Relaxed surfaces of InN (P63mc)

Miller indices refer to the conventional cell with roughly a = 3.5 Å, c = 5.7 Å. A slab's termination, or an adsorbate's site, needn't be the most stable one. Unless it was free, the lattice is the bulk crystal's, which may come from another functional.

A (10-10) slab (10 In and 10 N atoms), relaxed in r2SCAN+rVV10:
20
Lattice="3.5378 0 0 0 5.7053 0 0 0 27.6164" pbc="T T F"
N 1.769 2.173 7.165
In 1.769 0.151 7.432
In 0 2.821 8.102
N 0 4.975 8.196
N 0 2.155 10.222
In 0 0 10.284
In 1.769 2.825 11.233
N 1.769 4.994 11.263
N 1.769 2.147 13.292
In 1.769 5.689 13.314
In 0 2.837 14.302
N 0 5 14.325
N 0 2.142 16.353
In 0 5.678 16.384
In 1.769 2.853 17.332
N 1.769 5.007 17.394
N 1.769 2.122 19.421
In 1.769 5.674 19.514
In 0 3.003 20.184
N 0 5.026 20.452

A (11-20) slab (14 In and 14 N atoms), relaxed in r2SCAN+rVV10:
28
Lattice="5.7053 0 0 0 6.1276 0 0 0 24.9533" pbc="T T F"
N 5 2.003 7.129
N 2.147 4.124 7.129
In 2.961 2.222 7.355
In 0.109 3.905 7.355
N 2.139 1.025 8.931
In 5.684 1.005 8.89
In 2.832 5.123 8.89
N 4.992 5.103 8.931
In 2.837 2.049 10.719
N 5.003 2.031 10.698
N 2.151 4.097 10.698
In 5.689 4.078 10.719
N 2.143 1.021 12.477
In 5.682 1.023 12.477
In 2.829 5.104 12.477
N 4.996 5.106 12.477
In 2.837 2.049 14.234
In 5.689 4.078 14.234
N 5.003 2.031 14.256
N 2.151 4.097 14.256
N 2.139 1.025 16.022
N 4.992 5.103 16.022
In 5.684 1.005 16.063
In 2.832 5.123 16.063
In 2.961 2.222 17.598
In 0.109 3.905 17.598
N 5 2.003 17.824
N 2.147 4.124 17.824

A (21-30) slab (18 In and 18 N atoms), relaxed in r2SCAN+rVV10:
36
Lattice="5.7053 0 0 0 9.36 0 0 0 23.99" pbc="T T F"
N 2.15 7.331 7.102
In 0.119 7.162 7.375
N 4.995 5.265 7.544
In 2.957 5.524 7.73
N 2.156 1.358 8.327
In 0.123 1.249 8.585
In 2.818 8.733 8.569
N 4.978 8.672 8.651
In 5.687 4.633 9.461
N 2.137 4.653 9.503
In 2.827 2.646 9.851
N 4.982 2.656 9.917
N 2.147 8.015 10.579
In 5.686 7.992 10.645
In 2.825 6.023 11.04
N 4.993 5.994 11.019
N 2.142 2.02 11.834
In 5.681 2.012 11.883
In 2.828 9.353 12.107
N 4.994 9.346 12.156
In 5.678 5.342 12.95
N 2.14 5.372 12.971
In 2.833 3.373 13.345
N 5 3.351 13.411
N 2.129 8.71 14.073
In 5.68 8.72 14.139
In 2.834 6.733 14.529
N 4.989 6.713 14.487
N 2.125 2.694 15.339
In 2.975 0.756 15.405
In 5.67 2.632 15.421
N 5.008 0.648 15.663
In 0.105 5.842 16.26
N 2.143 6.101 16.446
In 2.971 4.204 16.615
N 5.003 4.035 16.888

A (20-21) slab (28 In and 28 N atoms), relaxed in r2SCAN+rVV10 with the first 22 atoms held:
56
Lattice="7.0755 0 0 1.7689 11.8147 0 0 0 24.6964" pbc="T T F"
In 3.538 9.96 10.801
In 7.076 9.96 10.801
In 1.769 6.94 11.047
In 5.307 6.94 11.047
N 1.769 0.236 11.362
N 5.307 0.236 11.362
N 1.769 9.03 11.608
N 5.307 9.03 11.608
In 1.769 3.655 12.28
In 5.307 3.655 12.28
In 3.538 0.635 12.527
In 7.076 0.635 12.527
N 1.769 5.746 12.841
N 5.307 5.746 12.841
N 3.538 2.726 13.088
N 7.076 2.726 13.088
In 1.769 9.165 13.76
In 5.307 9.165 13.76
In 3.538 6.145 14.006
In 7.076 6.145 14.006
N 1.769 11.256 14.321
N 5.307 11.256 14.321
N 1.512 6.171 7.669
In 3.361 7.305 7.984
In 6.98 7.507 8.026
In 1.764 10.719 8.131
In 5.248 10.672 8.136
N 7.107 0.917 8.427
N 3.565 0.871 8.486
N 3.481 9.526 8.563
N 7.057 9.627 8.565
In 7.378 4.658 9.174
In 1.788 1.406 9.474
In 5.354 1.434 9.459
In 3.657 4.414 9.53
N 5.536 3.569 9.975
N 3.552 6.467 9.999
N 7.042 6.581 10.025
N 1.851 3.488 10.086
N 3.536 8.243 14.623
N 7.077 8.24 14.621
In 3.514 2.808 15.311
In 7.109 2.817 15.304
In 5.336 0.04 15.413
In 3.511 11.807 15.417
N 3.482 4.939 15.863
N 7.13 4.942 15.864
N 5.311 2.014 16.041
N 1.774 1.94 16.064
In 5.305 5.443 16.79
In 1.768 5.793 16.788
In 3.545 8.194 16.8
In 7.06 8.204 16.797
N 2.366 10.13 16.959
N 8.245 10.137 16.96
N 5.305 7.391 17.582
